Relaxed crystal structures

PmMgGe (I4/mmm), relaxed in r2SCAN:
{"group": "I4/mmm", "cell": {"a": 4.262, "c": 15.526}, "sites": [["Pm", "4e", 0, 0, 0.1682], ["Mg", "4c", 0, 0.5, 0], ["Ge", "4e", 0, 0, 0.3673]]}

LiAlGe (P4/nmm), relaxed in r2SCAN:
{"group": "P4/nmm", "origin": 2, "cell": {"a": 4.031, "c": 6.731}, "sites": [["Al", "2a", 0.75, 0.25, 0], ["Ge", "2c", 0.25, 0.25, 0.2396], ["Li", "2c", 0.25, 0.25, 0.6375]]}

MgCo3Ge2 (P6/mmm), relaxed in r2SCAN:
{"group": "P6/mmm", "cell": {"a": 5.059, "c": 3.735}, "sites": [["Mg", "1a", 0, 0, 0], ["Ge", "2c", "1/3", "2/3", 0], ["Co", "3g", 0.5, 0, 0.5]]}

MgNi3Ge2 (P6/mmm), relaxed in r2SCAN:
{"group": "P6/mmm", "cell": {"a": 5.099, "c": 3.693}, "sites": [["Mg", "1a", 0, 0, 0], ["Ge", "2c", "1/3", "2/3", 0], ["Ni", "3g", 0.5, 0, 0.5]]}

MgNi3Ge2 (P6mm), relaxed in r2SCAN:
{"group": "P6mm", "cell": {"a": 5.09, "c": 3.78}, "sites": [["Mg", "1a", 0, 0, 0.25], ["Ge", "2b", "1/3", "2/3", -0.1066], ["Ni", "3c", 0.5, 0, 0.3944]]}

MgNi3Ge2 (P6mm), relaxed in PBEsol:
{"group": "P6mm", "cell": {"a": 5.076, "c": 3.77}, "sites": [["Mg", "1a", 0, 0, 0.35], ["Ge", "2b", "1/3", "2/3", 0.0178], ["Ni", "3c", 0.5, 0, 0.5193]]}

PmNi3Ge2 (P6/mmm), relaxed in r2SCAN:
{"group": "P6/mmm", "cell": {"a": 5.339, "c": 3.687}, "sites": [["Pm", "1a", 0, 0, 0], ["Ge", "2c", "1/3", "2/3", 0], ["Ni", "3g", 0.5, 0, 0.5]]}

Mg4Ni9Ge6 (P6/mmm), relaxed in r2SCAN:
{"group": "P6/mmm", "cell": {"a": 5.076, "c": 11.53}, "sites": [["Mg", "2e", 0, 0, 0.1294], ["Mg", "2e", 0, 0, 0.382], ["Ge", "2c", "1/3", "2/3", 0], ["Ge", "4h", "1/3", "2/3", 0.3337], ["Ni", "6i", 0.5, 0, 0.1687], ["Ni", "3g", 0.5, 0, 0.5]]}

Mg2Ni9Ge8 (P6/mmm), relaxed in r2SCAN:
{"group": "P6/mmm", "cell": {"a": 5.043, "c": 11.479}, "sites": [["Ge", "2e", 0, 0, 0.1131], ["Mg", "2e", 0, 0, 0.3759], ["Ge", "2c", "1/3", "2/3", 0], ["Ge", "4h", "1/3", "2/3", 0.3349], ["Ni", "6i", 0.5, 0, 0.1667], ["Ni", "3g", 0.5, 0, 0.5]]}

Mg2Ni9Ge8 (P-31m), relaxed in r2SCAN:
{"group": "P-31m", "cell": {"a": 5.053, "c": 11.454}, "sites": [["Ge", "2e", 0, 0, 0.1127], ["Mg", "2e", 0, 0, 0.3749], ["Ge", "2c", "1/3", "2/3", 0], ["Ge", "4h", "1/3", "2/3", 0.3348], ["Ni", "6k", 0.4693, 0, 0.1672], ["Ni", "3g", 0.5, 0, 0.5]]}

Mg2Ni9Ge7 (P-3m1), relaxed in PBEsol:
{"group": "P-3m1", "cell": {"a": 8.739, "c": 3.815}, "sites": [["Ge", "1a", 0, 0, 0], ["Mg", "2d", "1/3", "2/3", 0.0197], ["Ni", "6i", 0.1614, -0.1614, -0.0008], ["Ni", "3e", 0.5, 0, 0], ["Ge", "6h", 0.3384, 0, 0.5]]}

PmAl2Ge2 (P-3m1), relaxed in PBEsol:
{"group": "P-3m1", "cell": {"a": 4.254, "c": 6.723}, "sites": [["Pm", "1a", 0, 0, 0], ["Al", "2d", "1/3", "2/3", 0.6434], ["Ge", "2d", "1/3", "2/3", 0.2628]]}

MgCuGe (P4/nmm), relaxed in PBEsol:
{"group": "P4/nmm", "origin": 2, "cell": {"a": 3.947, "c": 6.25}, "sites": [["Cu", "2a", 0.75, 0.25, 0], ["Ge", "2c", 0.25, 0.25, 0.2414], ["Mg", "2c", 0.25, 0.25, 0.677]]}

MgNiGe (P4/nmm), relaxed in PBEsol:
{"group": "P4/nmm", "origin": 2, "cell": {"a": 3.913, "c": 6.061}, "sites": [["Ni", "2a", 0.75, 0.25, 0], ["Ge", "2c", 0.25, 0.25, 0.2264], ["Mg", "2c", 0.25, 0.25, 0.6809]]}

MgZnGe (P4/nmm), relaxed in r2SCAN:
{"group": "P4/nmm", "origin": 2, "cell": {"a": 4.034, "c": 6.597}, "sites": [["Zn", "2a", 0.75, 0.25, 0], ["Ge", "2c", 0.25, 0.25, 0.2507], ["Mg", "2c", 0.25, 0.25, 0.6584]]}

PmMg2Cu4Ge4 (I4/mmm), relaxed in r2SCAN:
{"group": "I4/mmm", "cell": {"a": 4.034, "c": 22.726}, "sites": [["Pm", "2a", 0, 0, 0], ["Mg", "4e", 0, 0, 0.2984], ["Cu", "8g", 0, 0.5, 0.1149], ["Ge", "4e", 0, 0, 0.4454], ["Ge", "4e", 0, 0, 0.1792]]}

MgCu2Ge (Cmcm), relaxed in r2SCAN:
{"group": "Cmcm", "cell": {"a": 4.069, "b": 14.822, "c": 4.045}, "sites": [["Mg", "4c", 0, 0.3253, 0.25], ["Ge", "4c", 0, 0.1416, 0.25], ["Cu", "4c", 0, 0.9514, 0.25], ["Cu", "4c", 0, 0.5509, 0.25]]}

MgCu2Ge (P63/mmc), relaxed in r2SCAN:
{"group": "P6_3/mmc", "cell": {"a": 4.109, "c": 8.051}, "sites": [["Mg", "2c", "1/3", "2/3", 0.25], ["Ge", "2a", 0, 0, 0], ["Cu", "4f", "1/3", "2/3", 0.5846]]}

MgCu2Ge (Pnma), relaxed in r2SCAN:
{"group": "Pnma", "cell": {"a": 6.971, "b": 6.778, "c": 5.103}, "sites": [["Mg", "4c", 0.0326, 0.25, 0.1287], ["Cu", "8d", 0.1894, 0.0602, 0.5731], ["Ge", "4c", 0.383, 0.25, 0.8737]]}

MgCu2Ge (I41/amd), relaxed in r2SCAN:
{"group": "I4_1/amd", "origin": 2, "cell": {"a": 4.036, "c": 29.861}, "sites": [["Mg", "8e", 0, 0.25, 0.1624], ["Ge", "8e", 0, 0.25, 0.0713], ["Cu", "8e", 0, 0.25, 0.9758], ["Cu", "8e", 0, 0.25, 0.4743]]}
